Relaxed structures from a DFT study of these cases:
- a 2-atom In cluster on Cu(111)
- a single In adatom on Cu(111)
- a 3-atom In cluster on Cu(111)
- a 4-atom In cluster on Cu(111)

They can include metastable forms and reference structures, such as a clean host or a free molecule. Learned potentials proposed many of the starting structures, and made any amorphous part.

A slab (Cu64In), relaxed in r2SCAN+rVV10 with the first 32 atoms held:
65
Lattice="10.0709 0 0 5.0354 8.7217 0 0 0 24.7" pbc="T T F"
Cu 1.259 0.727 2
Cu 3.777 0.727 2
Cu 6.294 0.727 2
Cu 8.812 0.727 2
Cu 2.518 2.907 2
Cu 5.035 2.907 2
Cu 7.553 2.907 2
Cu 10.071 2.907 2
Cu 3.777 5.088 2
Cu 6.294 5.088 2
Cu 8.812 5.088 2
Cu 11.33 5.088 2
Cu 5.035 7.268 2
Cu 7.553 7.268 2
Cu 10.071 7.268 2
Cu 12.589 7.268 2
Cu 2.518 1.454 4.056
Cu 5.035 1.454 4.056
Cu 7.553 1.454 4.056
Cu 10.071 1.454 4.056
Cu 3.777 3.634 4.056
Cu 6.294 3.634 4.056
Cu 8.812 3.634 4.056
Cu 11.33 3.634 4.056
Cu 5.035 5.814 4.056
Cu 7.553 5.814 4.056
Cu 10.071 5.814 4.056
Cu 12.589 5.814 4.056
Cu 6.294 7.995 4.056
Cu 8.812 7.995 4.056
Cu 11.33 7.995 4.056
Cu 13.848 7.995 4.056
Cu 0.002 0.005 6.076
Cu 2.52 0 6.088
Cu 5.038 0.002 6.087
Cu 7.556 0 6.088
Cu 1.262 2.181 6.082
Cu 3.78 2.183 6.088
Cu 6.295 2.183 6.088
Cu 8.814 2.182 6.082
Cu 2.517 4.36 6.076
Cu 5.038 4.363 6.081
Cu 7.559 4.36 6.076
Cu 10.073 4.362 6.082
Cu 3.779 6.542 6.082
Cu 6.296 6.542 6.082
Cu 8.813 6.543 6.088
Cu 11.334 6.543 6.088
Cu 1.261 0.733 8.113
Cu 3.78 0.728 8.114
Cu 6.295 0.728 8.114
Cu 8.814 0.732 8.113
Cu 2.516 2.906 8.113
Cu 5.038 2.909 8.128
Cu 7.559 2.906 8.113
Cu 10.073 2.908 8.111
Cu 3.759 5.078 8.1
Cu 6.317 5.077 8.1
Cu 8.819 5.087 8.114
Cu 11.328 5.087 8.113
Cu 5.037 7.291 8.103
Cu 7.555 7.269 8.128
Cu 10.073 7.271 8.114
Cu 12.591 7.269 8.127
In 5.042 5.801 10.348

A slab (Cu64In), relaxed in r2SCAN+rVV10 with the first 32 atoms held:
65
Lattice="10.0709 0 0 5.0354 8.7217 0 0 0 24.7" pbc="T T F"
Cu 1.259 0.727 2
Cu 3.777 0.727 2
Cu 6.294 0.727 2
Cu 8.812 0.727 2
Cu 2.518 2.907 2
Cu 5.035 2.907 2
Cu 7.553 2.907 2
Cu 10.071 2.907 2
Cu 3.777 5.088 2
Cu 6.294 5.088 2
Cu 8.812 5.088 2
Cu 11.33 5.088 2
Cu 5.035 7.268 2
Cu 7.553 7.268 2
Cu 10.071 7.268 2
Cu 12.589 7.268 2
Cu 2.518 1.454 4.056
Cu 5.035 1.454 4.056
Cu 7.553 1.454 4.056
Cu 10.071 1.454 4.056
Cu 3.777 3.634 4.056
Cu 6.294 3.634 4.056
Cu 8.812 3.634 4.056
Cu 11.33 3.634 4.056
Cu 5.035 5.814 4.056
Cu 7.553 5.814 4.056
Cu 10.071 5.814 4.056
Cu 12.589 5.814 4.056
Cu 6.294 7.995 4.056
Cu 8.812 7.995 4.056
Cu 11.33 7.995 4.056
Cu 13.848 7.995 4.056
Cu 0.003 0.002 6.086
Cu 2.522 0.004 6.081
Cu 5.037 0.004 6.082
Cu 7.555 0.002 6.086
Cu 1.262 2.183 6.085
Cu 3.779 2.182 6.084
Cu 6.296 2.182 6.086
Cu 8.815 2.183 6.086
Cu 2.52 4.363 6.084
Cu 5.038 4.362 6.084
Cu 7.553 4.362 6.081
Cu 10.076 4.363 6.081
Cu 3.779 6.542 6.086
Cu 6.296 6.54 6.081
Cu 8.815 6.543 6.073
Cu 11.334 6.541 6.081
Cu 1.259 0.732 8.114
Cu 3.779 0.728 8.123
Cu 6.299 0.732 8.115
Cu 8.815 0.729 8.115
Cu 2.522 2.91 8.112
Cu 5.037 2.91 8.113
Cu 7.554 2.905 8.115
Cu 10.075 2.905 8.115
Cu 3.779 5.088 8.113
Cu 6.298 5.09 8.123
Cu 8.815 5.066 8.101
Cu 11.332 5.089 8.123
Cu 5.034 7.27 8.114
Cu 7.536 7.281 8.102
Cu 10.093 7.28 8.103
Cu 12.595 7.27 8.115
In 8.813 6.539 10.354

A slab (Cu64In), relaxed in RPBE with the first 32 atoms held:
65
Lattice="10.3891 0 0 5.1946 8.9972 0 0 0 25.4805" pbc="T T F"
Cu 1.299 0.75 2.063
Cu 3.896 0.75 2.063
Cu 6.493 0.75 2.063
Cu 9.091 0.75 2.063
Cu 2.598 2.999 2.063
Cu 5.194 2.999 2.063
Cu 7.792 2.999 2.063
Cu 10.389 2.999 2.063
Cu 3.896 5.249 2.063
Cu 6.493 5.249 2.063
Cu 9.091 5.249 2.063
Cu 11.688 5.249 2.063
Cu 5.194 7.498 2.063
Cu 7.792 7.498 2.063
Cu 10.389 7.498 2.063
Cu 12.987 7.498 2.063
Cu 2.598 1.5 4.184
Cu 5.194 1.5 4.184
Cu 7.792 1.5 4.184
Cu 10.389 1.5 4.184
Cu 3.896 3.749 4.184
Cu 6.493 3.749 4.184
Cu 9.091 3.749 4.184
Cu 11.688 3.749 4.184
Cu 5.194 5.998 4.184
Cu 7.792 5.998 4.184
Cu 10.389 5.998 4.184
Cu 12.987 5.998 4.184
Cu 6.493 8.248 4.184
Cu 9.091 8.248 4.184
Cu 11.688 8.248 4.184
Cu 14.286 8.248 4.184
Cu 0 0 6.268
Cu 5.194 0 6.276
Cu 1.299 2.249 6.272
Cu 9.089 2.249 6.272
Cu 3.897 2.251 6.276
Cu 6.492 2.251 6.276
Cu 2.597 4.499 6.268
Cu 5.194 4.499 6.269
Cu 7.791 4.499 6.268
Cu 10.389 4.499 6.272
Cu 3.896 6.747 6.269
Cu 6.492 6.747 6.269
Cu 9.088 6.748 6.276
Cu 11.689 6.748 6.276
Cu 7.791 8.995 6.276
Cu 12.987 8.995 6.276
Cu 3.896 0.749 8.364
Cu 6.492 0.749 8.364
Cu 1.298 0.752 8.365
Cu 9.091 0.752 8.365
Cu 2.595 2.998 8.365
Cu 5.194 3.001 8.378
Cu 7.794 2.998 8.365
Cu 10.389 2.999 8.364
Cu 3.886 5.243 8.364
Cu 6.503 5.243 8.364
Cu 9.092 5.247 8.365
Cu 11.686 5.247 8.365
Cu 5.194 7.509 8.364
Cu 7.789 7.496 8.378
Cu 10.389 7.498 8.364
Cu 12.988 7.496 8.378
In 5.195 5.995 10.775

A slab (Cu64In), relaxed in PBEsol with the first 32 atoms held:
65
Lattice="10.08 0 0 5.04 8.7295 0 0 0 24.7222" pbc="T T F"
Cu 1.26 0.728 2.002
Cu 3.78 0.728 2.002
Cu 6.3 0.728 2.002
Cu 8.82 0.728 2.002
Cu 2.52 2.91 2.002
Cu 5.04 2.91 2.002
Cu 7.56 2.91 2.002
Cu 10.08 2.91 2.002
Cu 3.78 5.093 2.002
Cu 6.3 5.093 2.002
Cu 8.82 5.093 2.002
Cu 11.34 5.093 2.002
Cu 5.04 7.275 2.002
Cu 7.56 7.275 2.002
Cu 10.08 7.275 2.002
Cu 12.6 7.275 2.002
Cu 2.52 1.455 4.06
Cu 5.04 1.455 4.06
Cu 7.56 1.455 4.06
Cu 10.08 1.455 4.06
Cu 3.78 3.637 4.06
Cu 6.3 3.637 4.06
Cu 8.82 3.637 4.06
Cu 11.34 3.637 4.06
Cu 5.04 5.819 4.06
Cu 7.56 5.819 4.06
Cu 10.08 5.819 4.06
Cu 12.6 5.819 4.06
Cu 6.3 8.002 4.06
Cu 8.82 8.002 4.06
Cu 11.34 8.002 4.06
Cu 13.861 8.002 4.06
Cu 0.002 0.005 6.081
Cu 2.522 0 6.093
Cu 5.042 0.001 6.092
Cu 7.563 0 6.093
Cu 1.263 2.183 6.087
Cu 3.783 2.185 6.093
Cu 6.301 2.185 6.093
Cu 8.822 2.183 6.087
Cu 2.519 4.364 6.081
Cu 5.042 4.367 6.086
Cu 7.565 4.364 6.081
Cu 10.082 4.366 6.087
Cu 3.783 6.548 6.087
Cu 6.302 6.548 6.087
Cu 8.821 6.549 6.093
Cu 11.344 6.549 6.093
Cu 1.262 0.733 8.119
Cu 3.783 0.728 8.12
Cu 6.301 0.728 8.12
Cu 8.822 0.733 8.119
Cu 2.518 2.909 8.12
Cu 5.042 2.912 8.135
Cu 7.566 2.908 8.12
Cu 10.082 2.911 8.117
Cu 3.762 5.082 8.107
Cu 6.323 5.082 8.107
Cu 8.826 5.091 8.12
Cu 11.338 5.091 8.119
Cu 5.042 7.298 8.109
Cu 7.562 7.276 8.134
Cu 10.082 7.277 8.12
Cu 12.602 7.276 8.133
In 5.046 5.806 10.357

A slab (Cu64In2), relaxed in r2SCAN+rVV10 with the first 32 atoms held:
66
Lattice="10.0709 0 0 5.0354 8.7217 0 0 0 24.7" pbc="T T F"
Cu 1.259 0.727 2
Cu 3.777 0.727 2
Cu 6.294 0.727 2
Cu 8.812 0.727 2
Cu 2.518 2.907 2
Cu 5.035 2.907 2
Cu 7.553 2.907 2
Cu 10.071 2.907 2
Cu 3.777 5.088 2
Cu 6.294 5.088 2
Cu 8.812 5.088 2
Cu 11.33 5.088 2
Cu 5.035 7.268 2
Cu 7.553 7.268 2
Cu 10.071 7.268 2
Cu 12.589 7.268 2
Cu 2.518 1.454 4.056
Cu 5.035 1.454 4.056
Cu 7.553 1.454 4.056
Cu 10.071 1.454 4.056
Cu 3.777 3.634 4.056
Cu 6.294 3.634 4.056
Cu 8.812 3.634 4.056
Cu 11.33 3.634 4.056
Cu 5.035 5.814 4.056
Cu 7.553 5.814 4.056
Cu 10.071 5.814 4.056
Cu 12.589 5.814 4.056
Cu 6.294 7.995 4.056
Cu 8.812 7.995 4.056
Cu 11.33 7.995 4.056
Cu 13.848 7.995 4.056
Cu 5.041 0.002 6.077
Cu 1.26 2.183 6.081
Cu 3.78 2.19 6.073
Cu 6.307 2.18 6.067
Cu 8.817 2.183 6.088
Cu 2.524 4.371 6.093
Cu 5.036 4.37 6.083
Cu 7.558 4.367 6.093
Cu 10.078 4.37 6.095
Cu 3.777 6.537 6.101
Cu 6.299 6.542 6.093
Cu 11.33 6.55 6.106
Cu 8.823 6.554 6.103
Cu 5.039 8.718 6.088
Cu 7.548 8.72 6.073
Cu 12.598 8.717 6.08
Cu 1.252 0.73 8.119
Cu 3.74 0.74 8.075
Cu 6.336 0.733 8.098
Cu 8.826 0.729 8.118
Cu 2.493 2.911 8.104
Cu 5.08 2.9 8.075
Cu 7.57 2.913 8.12
Cu 10.071 2.914 8.117
Cu 6.302 5.091 8.132
Cu 8.821 5.1 8.121
Cu 11.335 5.097 8.138
Cu 5.041 7.267 8.122
Cu 7.556 7.275 8.128
Cu 12.598 7.274 8.137
Cu 3.784 5.086 8.166
Cu 10.078 7.289 8.178
In 4.991 0.393 10.369
In 3.85 3.38 10.363

A slab (Cu64In2), relaxed in r2SCAN+rVV10 with the first 32 atoms held:
66
Lattice="10.0709 0 0 5.0354 8.7217 0 0 0 24.7" pbc="T T F"
Cu 1.259 0.727 2
Cu 3.777 0.727 2
Cu 6.294 0.727 2
Cu 8.812 0.727 2
Cu 2.518 2.907 2
Cu 5.035 2.907 2
Cu 7.553 2.907 2
Cu 10.071 2.907 2
Cu 3.777 5.088 2
Cu 6.294 5.088 2
Cu 8.812 5.088 2
Cu 11.33 5.088 2
Cu 5.035 7.268 2
Cu 7.553 7.268 2
Cu 10.071 7.268 2
Cu 12.589 7.268 2
Cu 2.518 1.454 4.056
Cu 5.035 1.454 4.056
Cu 7.553 1.454 4.056
Cu 10.071 1.454 4.056
Cu 3.777 3.634 4.056
Cu 6.294 3.634 4.056
Cu 8.812 3.634 4.056
Cu 11.33 3.634 4.056
Cu 5.035 5.814 4.056
Cu 7.553 5.814 4.056
Cu 10.071 5.814 4.056
Cu 12.589 5.814 4.056
Cu 6.294 7.995 4.056
Cu 8.812 7.995 4.056
Cu 11.33 7.995 4.056
Cu 13.848 7.995 4.056
Cu 2.518 0.002 6.087
Cu 5.04 0.002 6.098
Cu 7.554 0.002 6.085
Cu 10.07 0.007 6.077
Cu 1.258 2.179 6.09
Cu 3.778 2.182 6.092
Cu 6.297 2.179 6.098
Cu 8.813 2.185 6.086
Cu 2.52 4.365 6.09
Cu 5.036 4.363 6.088
Cu 7.556 4.362 6.088
Cu 10.068 4.364 6.095
Cu 6.302 6.539 6.064
Cu 8.814 6.54 6.087
Cu 11.328 6.54 6.085
Cu 13.843 6.542 6.077
Cu 1.259 0.726 8.137
Cu 3.779 0.733 8.121
Cu 6.3 0.727 8.147
Cu 8.809 0.754 8.117
Cu 2.519 2.909 8.114
Cu 5.034 2.906 8.12
Cu 7.556 2.909 8.126
Cu 10.074 2.912 8.12
Cu 3.779 5.092 8.137
Cu 6.301 5.064 8.117
Cu 8.808 5.092 8.145
Cu 11.328 5.085 8.12
Cu 5.039 7.268 8.067
Cu 7.581 7.279 8.112
Cu 10.072 7.268 8.126
Cu 12.562 7.26 8.114
In 6.39 6.514 10.363
In 13.777 8.024 10.354

A slab (Cu64In2), relaxed in RPBE with the first 32 atoms held:
66
Lattice="10.3891 0 0 5.1946 8.9972 0 0 0 25.4805" pbc="T T F"
Cu 1.299 0.75 2.063
Cu 3.896 0.75 2.063
Cu 6.493 0.75 2.063
Cu 9.091 0.75 2.063
Cu 2.598 2.999 2.063
Cu 5.194 2.999 2.063
Cu 7.792 2.999 2.063
Cu 10.389 2.999 2.063
Cu 3.896 5.249 2.063
Cu 6.493 5.249 2.063
Cu 9.091 5.249 2.063
Cu 11.688 5.249 2.063
Cu 5.194 7.498 2.063
Cu 7.792 7.498 2.063
Cu 10.389 7.498 2.063
Cu 12.987 7.498 2.063
Cu 2.598 1.5 4.184
Cu 5.194 1.5 4.184
Cu 7.792 1.5 4.184
Cu 10.389 1.5 4.184
Cu 3.896 3.749 4.184
Cu 6.493 3.749 4.184
Cu 9.091 3.749 4.184
Cu 11.688 3.749 4.184
Cu 5.194 5.998 4.184
Cu 7.792 5.998 4.184
Cu 10.389 5.998 4.184
Cu 12.987 5.998 4.184
Cu 6.493 8.248 4.184
Cu 9.091 8.248 4.184
Cu 11.688 8.248 4.184
Cu 14.286 8.248 4.184
Cu 5.194 -0.001 6.263
Cu 6.496 2.245 6.257
Cu 9.088 2.249 6.272
Cu 3.895 2.253 6.262
Cu 11.686 2.251 6.268
Cu 2.599 4.502 6.278
Cu 5.188 4.501 6.27
Cu 7.79 4.502 6.277
Cu 10.391 4.504 6.278
Cu 6.492 6.746 6.276
Cu 14.278 6.741 6.283
Cu 9.095 6.758 6.286
Cu 11.682 6.753 6.288
Cu 5.193 8.993 6.271
Cu 7.785 8.995 6.261
Cu 12.987 8.991 6.265
Cu 3.859 0.757 8.341
Cu 5.224 2.987 8.342
Cu 1.286 0.749 8.363
Cu 9.094 0.749 8.361
Cu 6.518 0.751 8.355
Cu 2.574 2.995 8.364
Cu 7.797 3 8.364
Cu 10.382 3.001 8.362
Cu 3.894 5.242 8.411
Cu 6.49 5.247 8.376
Cu 9.091 5.255 8.362
Cu 11.686 5.251 8.381
Cu 5.191 7.494 8.362
Cu 7.787 7.501 8.371
Cu 10.387 7.513 8.423
Cu 12.986 7.5 8.379
In 5.151 0.4 10.745
In 3.952 3.516 10.737

A slab (Cu64In2), relaxed in PBEsol with the first 32 atoms held:
66
Lattice="10.08 0 0 5.04 8.7295 0 0 0 24.7222" pbc="T T F"
Cu 1.26 0.728 2.002
Cu 3.78 0.728 2.002
Cu 6.3 0.728 2.002
Cu 8.82 0.728 2.002
Cu 2.52 2.91 2.002
Cu 5.04 2.91 2.002
Cu 7.56 2.91 2.002
Cu 10.08 2.91 2.002
Cu 3.78 5.093 2.002
Cu 6.3 5.093 2.002
Cu 8.82 5.093 2.002
Cu 11.34 5.093 2.002
Cu 5.04 7.275 2.002
Cu 7.56 7.275 2.002
Cu 10.08 7.275 2.002
Cu 12.6 7.275 2.002
Cu 2.52 1.455 4.06
Cu 5.04 1.455 4.06
Cu 7.56 1.455 4.06
Cu 10.08 1.455 4.06
Cu 3.78 3.637 4.06
Cu 6.3 3.637 4.06
Cu 8.82 3.637 4.06
Cu 11.34 3.637 4.06
Cu 5.04 5.819 4.06
Cu 7.56 5.819 4.06
Cu 10.08 5.819 4.06
Cu 12.6 5.819 4.06
Cu 6.3 8.002 4.06
Cu 8.82 8.002 4.06
Cu 11.34 8.002 4.06
Cu 13.861 8.002 4.06
Cu 3.777 2.188 6.078
Cu 6.306 2.178 6.07
Cu 8.818 2.181 6.091
Cu 11.334 2.182 6.084
Cu 5.034 4.371 6.087
Cu 7.558 4.368 6.096
Cu 10.081 4.37 6.098
Cu 12.6 4.37 6.098
Cu 6.298 6.543 6.096
Cu 13.853 6.539 6.104
Cu 8.824 6.557 6.106
Cu 11.333 6.552 6.11
Cu 5.037 8.723 6.09
Cu 7.549 8.724 6.075
Cu 10.079 8.727 6.082
Cu 12.603 8.72 6.083
Cu 1.243 0.725 8.121
Cu 3.733 0.734 8.08
Cu 6.335 0.729 8.101
Cu 8.825 0.725 8.119
Cu 2.485 2.906 8.111
Cu 5.077 2.897 8.08
Cu 7.569 2.911 8.122
Cu 10.07 2.912 8.12
Cu 6.297 5.09 8.136
Cu 8.819 5.099 8.123
Cu 11.335 5.095 8.143
Cu 5.036 7.269 8.122
Cu 7.553 7.277 8.131
Cu 12.599 7.275 8.141
Cu 3.777 5.085 8.172
Cu 10.076 7.291 8.184
In 4.992 0.426 10.365
In 3.838 3.367 10.36

A slab (Cu64In3), relaxed in r2SCAN+rVV10 with the first 32 atoms held:
67
Lattice="10.0709 0 0 5.0354 8.7217 0 0 0 24.7" pbc="T T F"
Cu 1.259 0.727 2
Cu 3.777 0.727 2
Cu 6.294 0.727 2
Cu 8.812 0.727 2
Cu 2.518 2.907 2
Cu 5.035 2.907 2
Cu 7.553 2.907 2
Cu 10.071 2.907 2
Cu 3.777 5.088 2
Cu 6.294 5.088 2
Cu 8.812 5.088 2
Cu 11.33 5.088 2
Cu 5.035 7.268 2
Cu 7.553 7.268 2
Cu 10.071 7.268 2
Cu 12.589 7.268 2
Cu 2.518 1.454 4.056
Cu 5.035 1.454 4.056
Cu 7.553 1.454 4.056
Cu 10.071 1.454 4.056
Cu 3.777 3.634 4.056
Cu 6.294 3.634 4.056
Cu 8.812 3.634 4.056
Cu 11.33 3.634 4.056
Cu 5.035 5.814 4.056
Cu 7.553 5.814 4.056
Cu 10.071 5.814 4.056
Cu 12.589 5.814 4.056
Cu 6.294 7.995 4.056
Cu 8.812 7.995 4.056
Cu 11.33 7.995 4.056
Cu 13.848 7.995 4.056
Cu 0.008 0.002 6.104
Cu 2.517 0.003 6.081
Cu 5.033 0.001 6.085
Cu 1.26 2.174 6.102
Cu 3.781 2.186 6.079
Cu 6.289 2.18 6.102
Cu 8.816 2.184 6.096
Cu 2.518 4.358 6.074
Cu 5.037 4.356 6.086
Cu 7.559 4.361 6.094
Cu 10.069 4.359 6.082
Cu 6.285 6.535 6.078
Cu 8.816 6.54 6.087
Cu 11.327 6.541 6.075
Cu 13.841 6.544 6.086
Cu 12.586 8.719 6.093
Cu 6.294 0.728 8.132
Cu 8.814 0.725 8.118
Cu 3.781 0.754 8.104
Cu 2.527 2.886 8.113
Cu 7.555 2.902 8.122
Cu 10.073 2.906 8.145
Cu 3.803 5.096 8.106
Cu 6.296 5.081 8.125
Cu 8.801 5.081 8.144
Cu 11.332 5.083 8.097
Cu 7.519 7.242 8.084
Cu 5.026 7.266 8.125
Cu 10.073 7.287 8.119
Cu 12.582 7.264 8.139
Cu 1.27 0.713 8.176
Cu 5.034 2.916 8.155
In 2.702 4.265 10.375
In 10.179 5.805 10.419
In 8.402 8.225 10.368

A slab (Cu64In3), relaxed in r2SCAN+rVV10 with the first 32 atoms held:
67
Lattice="10.0709 0 0 5.0354 8.7217 0 0 0 24.7" pbc="T T F"
Cu 1.259 0.727 2
Cu 3.777 0.727 2
Cu 6.294 0.727 2
Cu 8.812 0.727 2
Cu 2.518 2.907 2
Cu 5.035 2.907 2
Cu 7.553 2.907 2
Cu 10.071 2.907 2
Cu 3.777 5.088 2
Cu 6.294 5.088 2
Cu 8.812 5.088 2
Cu 11.33 5.088 2
Cu 5.035 7.268 2
Cu 7.553 7.268 2
Cu 10.071 7.268 2
Cu 12.589 7.268 2
Cu 2.518 1.454 4.056
Cu 5.035 1.454 4.056
Cu 7.553 1.454 4.056
Cu 10.071 1.454 4.056
Cu 3.777 3.634 4.056
Cu 6.294 3.634 4.056
Cu 8.812 3.634 4.056
Cu 11.33 3.634 4.056
Cu 5.035 5.814 4.056
Cu 7.553 5.814 4.056
Cu 10.071 5.814 4.056
Cu 12.589 5.814 4.056
Cu 6.294 7.995 4.056
Cu 8.812 7.995 4.056
Cu 11.33 7.995 4.056
Cu 13.848 7.995 4.056
Cu 5.034 0.003 6.085
Cu 1.26 2.182 6.09
Cu 3.774 2.185 6.068
Cu 6.304 2.173 6.069
Cu 8.813 2.179 6.09
Cu 2.515 4.358 6.077
Cu 5.035 4.37 6.076
Cu 7.554 4.362 6.086
Cu 10.073 4.367 6.092
Cu 3.776 6.541 6.097
Cu 6.294 6.547 6.091
Cu 11.33 6.547 6.103
Cu 8.81 6.551 6.103
Cu 5.038 8.718 6.094
Cu 7.547 8.718 6.091
Cu 12.594 8.714 6.09
Cu 1.25 0.736 8.131
Cu 6.316 0.732 8.119
Cu 8.816 0.733 8.123
Cu 3.742 0.757 8.101
Cu 2.493 2.909 8.129
Cu 5.082 2.907 8.066
Cu 7.566 2.91 8.119
Cu 10.066 2.911 8.119
Cu 3.747 5.063 8.111
Cu 6.315 5.09 8.119
Cu 8.816 5.09 8.123
Cu 11.324 5.085 8.131
Cu 5.034 7.286 8.142
Cu 7.554 7.276 8.164
Cu 10.071 7.264 8.153
Cu 12.593 7.27 8.159
In 4.926 0.039 10.371
In 3.908 2.963 10.415
In 4.963 5.845 10.366

A slab (Cu64In3), relaxed in RPBE with the first 32 atoms held:
67
Lattice="10.3891 0 0 5.1946 8.9972 0 0 0 25.4805" pbc="T T F"
Cu 1.299 0.75 2.063
Cu 3.896 0.75 2.063
Cu 6.493 0.75 2.063
Cu 9.091 0.75 2.063
Cu 2.598 2.999 2.063
Cu 5.194 2.999 2.063
Cu 7.792 2.999 2.063
Cu 10.389 2.999 2.063
Cu 3.896 5.249 2.063
Cu 6.493 5.249 2.063
Cu 9.091 5.249 2.063
Cu 11.688 5.249 2.063
Cu 5.194 7.498 2.063
Cu 7.792 7.498 2.063
Cu 10.389 7.498 2.063
Cu 12.987 7.498 2.063
Cu 2.598 1.5 4.184
Cu 5.194 1.5 4.184
Cu 7.792 1.5 4.184
Cu 10.389 1.5 4.184
Cu 3.896 3.749 4.184
Cu 6.493 3.749 4.184
Cu 9.091 3.749 4.184
Cu 11.688 3.749 4.184
Cu 5.194 5.998 4.184
Cu 7.792 5.998 4.184
Cu 10.389 5.998 4.184
Cu 12.987 5.998 4.184
Cu 6.493 8.248 4.184
Cu 9.091 8.248 4.184
Cu 11.688 8.248 4.184
Cu 14.286 8.248 4.184
Cu 0.008 0.003 6.288
Cu 2.596 0.003 6.269
Cu 5.189 0 6.272
Cu 1.301 2.244 6.289
Cu 6.487 2.247 6.284
Cu 3.896 2.252 6.269
Cu 9.096 2.253 6.28
Cu 2.594 4.494 6.26
Cu 5.194 4.492 6.269
Cu 7.798 4.498 6.278
Cu 10.388 4.5 6.271
Cu 6.486 6.742 6.264
Cu 9.095 6.746 6.269
Cu 11.682 6.745 6.267
Cu 14.278 6.75 6.27
Cu 12.982 8.992 6.279
Cu 3.917 5.253 8.346
Cu 7.768 7.472 8.333
Cu 1.308 0.739 8.422
Cu 6.489 0.748 8.373
Cu 9.091 0.749 8.359
Cu 3.895 0.767 8.366
Cu 2.606 2.989 8.376
Cu 5.189 3.002 8.398
Cu 7.791 2.994 8.363
Cu 10.392 3.001 8.39
Cu 6.49 5.241 8.366
Cu 9.079 5.246 8.39
Cu 11.694 5.24 8.36
Cu 5.188 7.495 8.369
Cu 10.382 7.518 8.372
Cu 12.98 7.49 8.385
In 2.864 4.472 10.744
In 8.497 8.508 10.745
In 10.471 6.014 10.753

A slab (Cu64In3), relaxed in PBEsol with the first 32 atoms held:
67
Lattice="10.08 0 0 5.04 8.7295 0 0 0 24.7222" pbc="T T F"
Cu 1.26 0.728 2.002
Cu 3.78 0.728 2.002
Cu 6.3 0.728 2.002
Cu 8.82 0.728 2.002
Cu 2.52 2.91 2.002
Cu 5.04 2.91 2.002
Cu 7.56 2.91 2.002
Cu 10.08 2.91 2.002
Cu 3.78 5.093 2.002
Cu 6.3 5.093 2.002
Cu 8.82 5.093 2.002
Cu 11.34 5.093 2.002
Cu 5.04 7.275 2.002
Cu 7.56 7.275 2.002
Cu 10.08 7.275 2.002
Cu 12.6 7.275 2.002
Cu 2.52 1.455 4.06
Cu 5.04 1.455 4.06
Cu 7.56 1.455 4.06
Cu 10.08 1.455 4.06
Cu 3.78 3.637 4.06
Cu 6.3 3.637 4.06
Cu 8.82 3.637 4.06
Cu 11.34 3.637 4.06
Cu 5.04 5.819 4.06
Cu 7.56 5.819 4.06
Cu 10.08 5.819 4.06
Cu 12.6 5.819 4.06
Cu 6.3 8.002 4.06
Cu 8.82 8.002 4.06
Cu 11.34 8.002 4.06
Cu 13.861 8.002 4.06
Cu 0.008 0.002 6.109
Cu 2.519 0.003 6.086
Cu 5.038 0.001 6.09
Cu 1.261 2.176 6.107
Cu 3.784 2.188 6.083
Cu 6.295 2.182 6.107
Cu 8.824 2.186 6.101
Cu 2.52 4.362 6.079
Cu 5.042 4.36 6.091
Cu 7.565 4.365 6.099
Cu 10.078 4.363 6.087
Cu 6.291 6.54 6.083
Cu 8.824 6.545 6.092
Cu 11.337 6.547 6.08
Cu 13.853 6.55 6.091
Cu 12.598 8.727 6.098
Cu 6.3 0.729 8.138
Cu 8.822 0.726 8.124
Cu 3.784 0.755 8.11
Cu 2.529 2.888 8.119
Cu 7.562 2.905 8.128
Cu 3.807 5.101 8.112
Cu 6.302 5.085 8.132
Cu 8.809 5.085 8.15
Cu 11.342 5.087 8.103
Cu 7.525 7.248 8.09
Cu 5.031 7.273 8.131
Cu 10.082 7.294 8.126
Cu 12.594 7.27 8.145
Cu 1.271 0.714 8.182
Cu 5.038 2.919 8.161
Cu 10.082 2.909 8.151
In 2.705 4.269 10.383
In 10.188 5.81 10.428
In 8.41 8.232 10.376

A slab (Cu64In4), relaxed in r2SCAN+rVV10 with the first 32 atoms held:
68
Lattice="10.0709 0 0 5.0354 8.7217 0 0 0 24.7" pbc="T T F"
Cu 1.259 0.727 2
Cu 3.777 0.727 2
Cu 6.294 0.727 2
Cu 8.812 0.727 2
Cu 2.518 2.907 2
Cu 5.035 2.907 2
Cu 7.553 2.907 2
Cu 10.071 2.907 2
Cu 3.777 5.088 2
Cu 6.294 5.088 2
Cu 8.812 5.088 2
Cu 11.33 5.088 2
Cu 5.035 7.268 2
Cu 7.553 7.268 2
Cu 10.071 7.268 2
Cu 12.589 7.268 2
Cu 2.518 1.454 4.056
Cu 5.035 1.454 4.056
Cu 7.553 1.454 4.056
Cu 10.071 1.454 4.056
Cu 3.777 3.634 4.056
Cu 6.294 3.634 4.056
Cu 8.812 3.634 4.056
Cu 11.33 3.634 4.056
Cu 5.035 5.814 4.056
Cu 7.553 5.814 4.056
Cu 10.071 5.814 4.056
Cu 12.589 5.814 4.056
Cu 6.294 7.995 4.056
Cu 8.812 7.995 4.056
Cu 11.33 7.995 4.056
Cu 13.848 7.995 4.056
Cu 0.005 0.001 6.123
Cu 5.051 0.005 6.086
Cu 7.559 0.002 6.106
Cu 1.259 2.176 6.092
Cu 3.769 2.176 6.059
Cu 6.293 2.185 6.083
Cu 8.819 2.18 6.103
Cu 5.039 4.374 6.06
Cu 7.56 4.352 6.086
Cu 10.067 4.357 6.088
Cu 12.584 4.367 6.066
Cu 3.783 6.549 6.092
Cu 6.295 6.549 6.091
Cu 8.812 6.546 6.105
Cu 11.335 6.554 6.088
Cu 7.548 8.72 6.09
Cu 3.799 0.694 8.086
Cu 8.821 0.728 8.144
Cu 2.499 2.923 8.102
Cu 4.987 2.937 8.072
Cu 7.568 2.904 8.145
Cu 3.761 5.1 8.099
Cu 6.338 5.085 8.092
Cu 8.818 5.089 8.131
Cu 11.293 5.115 8.101
Cu 10.079 7.273 8.132
Cu 1.28 0.729 8.181
Cu 6.305 0.733 8.156
Cu 10.077 2.912 8.152
Cu 5.05 7.262 8.178
Cu 7.559 7.269 8.155
Cu 12.593 7.271 8.155
In 3.055 1.596 10.41
In 6.115 2.38 10.395
In 12.334 4.525 10.415
In 5.171 5.421 10.404
